Relaxed point defects in AgCu2PS4 (Pmn21)

Each is one defect in a periodic cell, named by the atoms that it adds and removes. Nearby atoms may have rearranged, and its site needn't be the most stable one. Unless it was free, the lattice is the bulk crystal's, which may come from another functional.

Ni in place of one Cu atom (Ag8Cu15NiP8S32, charge +1, atomic moments summing to 1.8 μB), loosely relaxed in r2SCAN:
64
Lattice="7.6335 6.268 -6.1762 7.6335 -6.268 -6.1762 -7.6335 6.268 -6.1762" pbc="T T T"
P 7.676 5.07 -15.486
S 5.983 4.179 -14.701
S 9.351 4.158 -14.701
S 3.82 7.648 -14.453
Ag 7.643 0.911 -12.42
P 3.86 1.159 -12.414
P 11.444 1.172 -12.385
Cu 1.918 4.297 -12.442
Cu 5.712 4.275 -12.434
Cu 9.559 4.267 -12.427
P 3.817 7.444 -12.383
Cu 1.922 10.535 -12.439
S 3.821 5.442 -11.847
S 2.164 2.122 -11.66
S 5.504 2.12 -11.616
S 9.774 2.112 -11.609
S 2.138 8.377 -11.616
S -0.013 4.865 -11.373
S 7.635 4.862 -11.361
S 0.007 11.151 -11.37
Ag 11.445 -0.92 -9.351
Ni 1.874 1.983 -9.374
P 7.617 -1.178 -9.3
Ag 3.844 -0.863 -9.347
Cu -1.88 1.997 -9.323
Cu 5.718 1.983 -9.338
Cu 9.525 1.986 -9.333
P -0.039 5.074 -9.316
P 7.635 5.082 -9.298
Ag 3.774 5.339 -9.338
Cu -1.86 8.274 -9.342
Cu 1.911 8.263 -9.34
S 7.62 0.828 -8.762
S 0.032 7.064 -8.752
S 0.009 0.832 -8.711
S 5.934 -2.111 -8.531
S 9.297 -2.11 -8.529
S 1.65 4.101 -8.5
S -1.708 4.164 -8.523
S 5.953 4.161 -8.523
S 9.315 4.151 -8.527
S 3.774 1.438 -8.273
S 3.824 7.639 -8.277
S -3.802 7.673 -8.298
Ag 7.631 -5.352 -6.276
Cu 5.7 -2.017 -6.263
Ag 7.641 0.914 -6.253
Cu 5.713 4.281 -6.252
Ag -0.022 0.91 -6.203
P 3.791 1.185 -6.163
Cu -1.934 4.267 -6.25
Cu 1.921 4.276 -6.245
S 3.818 -0.822 -5.699
S -3.823 5.439 -5.683
S 3.814 5.44 -5.675
S 5.492 -4.166 -5.43
S -2.148 2.114 -5.425
S 2.121 2.124 -5.418
S 5.492 2.116 -5.448
S -0.013 4.872 -5.185
Ag 3.787 -0.904 -3.189
Cu -1.89 1.999 -3.154
Cu 1.89 1.994 -3.151
S 0 0.819 -2.594

Ni in place of one Cu atom (Ag8Cu15NiP8S32, charge +3, atomic moments summing to 1.8 μB), loosely relaxed in r2SCAN:
64
Lattice="7.6335 6.268 -6.1762 7.6335 -6.268 -6.1762 -7.6335 6.268 -6.1762" pbc="T T T"
P 7.675 5.088 -15.49
S 9.34 4.15 -14.702
S 5.988 4.18 -14.701
S 3.828 7.656 -14.452
Cu 1.919 4.291 -12.452
Cu 1.927 10.535 -12.455
Ag 7.645 0.897 -12.424
P 3.854 1.156 -12.419
P 11.444 1.168 -12.385
Cu 5.71 4.286 -12.438
Cu 9.561 4.271 -12.438
P 3.817 7.436 -12.387
S 3.813 5.429 -11.832
S 2.156 2.112 -11.68
S 5.495 2.121 -11.617
S 9.773 2.113 -11.61
S 2.147 8.38 -11.613
S -0.007 4.875 -11.366
S 7.636 4.874 -11.362
S 0.008 11.146 -11.368
Ni 1.882 2.009 -9.389
P 7.616 -1.17 -9.297
Ag 3.848 -0.859 -9.34
Ag 11.445 -0.901 -9.342
Cu -1.869 1.996 -9.33
Cu 5.707 1.981 -9.34
Cu 9.528 1.979 -9.345
P -0.027 5.072 -9.312
P 7.642 5.085 -9.302
Ag 3.779 5.338 -9.332
Cu -1.858 8.274 -9.341
Cu 1.902 8.258 -9.344
S 7.617 0.842 -8.751
S 0.025 0.852 -8.708
S 0.025 7.074 -8.744
S 5.947 -2.123 -8.522
S 9.29 -2.12 -8.526
S 1.654 4.103 -8.484
S 9.314 4.144 -8.532
S -1.704 4.164 -8.525
S 5.959 4.156 -8.528
S 3.759 1.434 -8.271
S 3.818 7.623 -8.277
S -3.802 7.666 -8.3
Ag 7.619 -5.366 -6.269
Cu 5.706 -2.008 -6.261
Ag 7.641 0.911 -6.256
Cu -1.929 4.27 -6.264
Cu 5.712 4.278 -6.271
Ag -0.034 0.905 -6.22
P 3.792 1.18 -6.16
Cu 1.925 4.282 -6.236
S 3.819 -0.836 -5.681
S -3.821 5.426 -5.672
S 3.821 5.432 -5.659
S 5.486 -4.163 -5.429
S -2.156 2.12 -5.424
S 2.122 2.121 -5.418
S 5.483 2.12 -5.439
S -0.013 4.875 -5.177
Ag 3.801 -0.896 -3.187
Cu -1.897 1.991 -3.165
Cu 1.881 1.987 -3.158
S -0.008 0.83 -2.579

Ni in place of one Cu atom (Ag8Cu15NiP8S32, atomic moments summing to 1 μB), loosely relaxed in r2SCAN:
64
Lattice="7.6335 6.268 -6.1762 7.6335 -6.268 -6.1762 -7.6335 6.268 -6.1762" pbc="T T T"
P 7.673 5.098 -15.485
S 9.331 4.147 -14.694
S 5.975 4.214 -14.696
S 3.83 7.656 -14.452
Ag 7.638 0.911 -12.426
P 3.831 1.168 -12.39
P 11.453 1.171 -12.387
Cu 1.915 4.256 -12.421
Cu 5.711 4.274 -12.425
Cu 9.564 4.272 -12.422
P 3.823 7.438 -12.385
Cu 1.932 10.536 -12.432
S 3.812 5.438 -11.847
S 2.137 2.097 -11.596
S 5.502 2.112 -11.61
S 9.777 2.107 -11.611
S 2.144 8.373 -11.615
S -0.01 4.882 -11.371
S 7.635 4.874 -11.364
S 0.012 11.142 -11.371
Ag 3.814 -0.931 -9.371
Ag 11.426 -0.919 -9.351
Ni 1.941 2.041 -9.372
P 7.626 -1.179 -9.293
Cu -1.862 1.984 -9.325
Cu 5.712 1.994 -9.334
Cu 9.531 1.985 -9.337
P -0.032 5.087 -9.307
P 7.631 5.084 -9.298
Ag 3.733 5.301 -9.333
Cu -1.876 8.305 -9.326
Cu 1.91 8.255 -9.346
S 7.627 0.823 -8.765
S 0.073 0.861 -8.78
S 0.007 7.085 -8.758
S 5.951 -2.118 -8.522
S 9.301 -2.118 -8.514
S 1.614 4.095 -8.486
S 9.309 4.148 -8.523
S -1.713 4.17 -8.533
S 5.948 4.16 -8.525
S 3.796 1.356 -8.277
S 3.824 7.622 -8.282
S -3.803 7.681 -8.278
Ag 7.641 -5.353 -6.266
Cu 5.705 -2.01 -6.254
Ag 0.012 0.913 -6.269
Ag 7.629 0.922 -6.259
Cu -1.914 4.256 -6.258
Cu 5.715 4.273 -6.253
P 3.817 1.184 -6.196
Cu 1.927 4.267 -6.236
S 3.823 -0.821 -5.679
S -3.804 5.433 -5.694
S 3.819 5.439 -5.676
S 5.497 -4.168 -5.429
S -2.131 2.098 -5.431
S 2.138 2.111 -5.418
S 5.501 2.12 -5.429
S -0.003 4.871 -5.182
Ag 3.784 -0.894 -3.176
Cu -1.893 1.996 -3.158
Cu 1.9 1.989 -3.156
S 0.002 0.817 -2.588

Ni in place of one Cu atom (Ag20Cu39NiP20S80, charge -1), relaxed in r2SCAN:
160
Lattice="15.267 0 0 7.6335 -6.268 -12.3523 7.6335 12.536 -6.1762" pbc="T T T"
S 19.092 5.438 -18.035
S 26.72 5.432 -18.033
S 15.266 4.879 -17.53
S 22.901 4.879 -17.537
Cu 13.369 2.001 -15.512
Cu 17.16 1.999 -15.523
Cu 21.002 2.009 -15.515
Cu 24.796 1.997 -15.519
P 15.267 5.139 -15.461
P 22.893 5.095 -15.474
Ag 26.722 5.346 -15.521
Ag 19.023 5.39 -15.522
S 22.893 7.107 -14.959
S 15.39 7.16 -14.98
S 15.267 0.834 -14.948
S 22.897 0.838 -14.948
S 16.933 4.144 -14.699
S 13.577 4.151 -14.694
S 21.207 4.171 -14.709
S 24.578 4.157 -14.704
S 19.012 7.7 -14.471
S 11.449 1.384 -14.447
S 19.083 1.383 -14.449
S 26.743 7.666 -14.449
Ag 15.287 7.187 -12.486
Ag 15.273 -5.34 -12.438
Ag 23.005 -5.34 -12.414
P 11.429 -5.072 -12.366
P 19.1 -5.092 -12.382
Cu 9.546 -2.039 -12.414
Cu 13.338 -2.006 -12.417
Cu 17.183 -1.998 -12.423
Cu 20.983 -2.015 -12.415
Ag 15.264 0.92 -12.439
Ag 22.903 0.93 -12.438
P 11.45 1.17 -12.384
P 19.084 1.174 -12.386
Cu 13.349 4.274 -12.428
Cu 17.19 4.275 -12.433
Cu 20.975 4.277 -12.436
Cu 24.82 4.277 -12.433
Ag 22.899 7.197 -12.448
P 11.459 7.445 -12.392
P 19.087 7.452 -12.419
S 11.44 -0.84 -11.865
S 19.085 -0.838 -11.859
S 11.451 5.434 -11.856
S 19.084 5.433 -11.851
S 13.143 -4.164 -11.615
S 17.416 -4.157 -11.609
S 20.783 -4.176 -11.614
S 9.775 2.119 -11.612
S 13.13 2.115 -11.611
S 17.403 2.111 -11.614
S 20.76 2.117 -11.614
S 13.141 8.374 -11.615
S 17.413 8.384 -11.61
S 20.775 8.383 -11.61
S 25.042 8.38 -11.618
S 9.78 -4.136 -11.498
S 15.263 -1.386 -11.355
S 22.897 -1.365 -11.363
S 15.269 4.888 -11.358
S 22.898 4.883 -11.36
Ag 11.414 -0.947 -9.351
Ag 19.083 5.343 -9.356
Cu 13.327 -4.278 -9.328
Cu 17.177 -4.283 -9.338
Cu 21.074 -4.31 -9.336
Ni 9.55 -4.21 -9.345
P 7.653 -1.191 -9.293
P 15.261 -1.182 -9.292
Ag 19.092 -0.934 -9.345
Cu 9.53 1.988 -9.343
Cu 13.371 1.992 -9.34
Cu 17.165 1.99 -9.344
Cu 21.005 1.998 -9.343
P 15.27 5.091 -9.3
P 22.903 5.093 -9.299
Ag 11.451 5.342 -9.349
Cu 9.538 8.266 -9.346
Cu 13.378 8.26 -9.346
Cu 17.176 8.26 -9.349
Cu 21.01 8.265 -9.344
S 7.632 0.839 -8.772
S 15.269 0.833 -8.767
S 15.276 7.102 -8.769
S 22.908 7.104 -8.771
S 9.321 -2.191 -8.564
S 5.953 -2.122 -8.537
S 13.583 -2.117 -8.523
S 16.945 -2.118 -8.522
S 16.947 4.149 -8.522
S 9.314 4.151 -8.526
S 13.589 4.152 -8.521
S 21.223 4.157 -8.521
S 9.314 10.421 -8.522
S 13.589 10.419 -8.528
S 16.946 10.417 -8.526
S 21.22 10.421 -8.518
S 11.454 1.379 -8.272
S 19.086 1.385 -8.271
S 11.456 7.653 -8.272
S 19.092 7.652 -8.268
Cu 5.719 -2.004 -6.268
Cu 9.543 -2.01 -6.304
Ag 7.636 0.915 -6.269
Ag 15.269 0.918 -6.258
Cu 9.548 4.274 -6.253
Cu 17.183 4.274 -6.251
Ag 7.633 7.196 -6.261
Ag 15.264 7.19 -6.26
Cu 13.346 10.546 -6.259
Cu 17.189 10.545 -6.254
Cu 13.34 -1.998 -6.249
Cu 17.186 -1.994 -6.249
P 11.45 1.171 -6.212
P 19.087 1.175 -6.209
Cu 5.71 4.273 -6.25
Cu 13.344 4.27 -6.25
P 11.45 7.447 -6.209
P 19.085 7.445 -6.208
Cu 20.987 10.542 -6.246
Cu 9.556 10.559 -6.246
S 11.436 -0.839 -5.687
S 19.089 -0.836 -5.681
S 11.447 5.433 -5.681
S 19.08 5.432 -5.676
S 5.5 2.113 -5.438
S 9.772 2.114 -5.438
S 13.132 2.111 -5.437
S 17.405 2.113 -5.436
S 9.773 8.389 -5.441
S 13.129 8.385 -5.438
S 17.404 8.384 -5.438
S 20.763 8.382 -5.433
S 7.64 -1.392 -5.191
S 15.265 -1.387 -5.178
S 7.63 4.884 -5.18
S 15.264 4.881 -5.178
Ag 3.816 -0.913 -3.168
Ag 11.45 -0.925 -3.179
Cu 5.736 1.992 -3.166
Cu 9.534 1.99 -3.167
Cu 13.377 1.991 -3.166
Cu 17.167 1.99 -3.163
Ag 3.817 5.338 -3.166
Ag 11.455 5.34 -3.172
P 7.635 -1.181 -3.13
P 15.267 -1.176 -3.115
P 7.632 5.091 -3.117
P 15.268 5.09 -3.112
S 7.635 0.831 -2.598
S 15.268 0.832 -2.581
S 5.958 4.148 -2.342
S 9.312 4.15 -2.345
S 13.588 4.149 -2.341
S 16.943 4.147 -2.339
S 3.82 1.39 -2.094
S 11.457 1.385 -2.096
